Relaxed point defects in Pd2In3 (P-3m1)

Each is one defect in a periodic cell, named by the atoms that it adds and removes. Nearby atoms may have rearranged, and its site needn't be the most stable one. Unless it was free, the lattice is the bulk crystal's, which may come from another functional.

One interstitial H atom (HIn24Pd16), relaxed in r2SCAN with the lattice free:
41
Lattice="4.5877 7.9183 0.0309 4.5877 -7.9183 -0.0309 0 -15.8794 -11.1407" pbc="T T T"
In 2.281 -11.935 -11.102
In 6.857 -11.935 -11.102
Pd 4.569 -21.204 -10.288
Pd 2.28 -17.203 -10.32
Pd 6.858 -17.203 -10.32
Pd 4.569 -13.235 -10.294
In 4.569 -18.492 -9.165
In 4.569 -10.562 -9.152
H 4.569 -6.632 -9.195
In 2.397 -14.609 -9.149
In 6.741 -14.609 -9.149
In 4.569 -13.156 -7.528
In 2.281 -9.26 -7.521
In 6.857 -9.26 -7.521
In 4.569 -5.237 -7.438
Pd 4.569 -10.55 -6.393
Pd 2.281 -6.586 -6.379
Pd 6.857 -6.586 -6.379
Pd 4.569 -2.63 -6.346
In 4.569 -7.917 -5.556
In 9.157 -7.906 -5.561
In 2.271 -3.955 -5.507
In 6.866 -3.955 -5.507
Pd 4.569 -13.189 -4.757
Pd 2.267 -9.232 -4.738
Pd 6.871 -9.232 -4.738
Pd 4.569 -5.288 -4.69
In 4.569 -10.551 -3.606
In 2.266 -6.604 -3.586
In 6.872 -6.604 -3.586
In 4.569 -2.651 -3.559
In 4.569 -5.307 -1.967
In 2.289 -1.348 -1.964
In 6.849 -1.348 -1.964
In 4.569 2.64 -1.952
Pd 4.569 -2.703 -0.796
Pd 2.284 1.313 -0.809
Pd 6.854 1.313 -0.809
Pd 4.569 5.253 -0.799
In 4.569 -7.952 -0.124
In 4.569 -0.024 -0.056
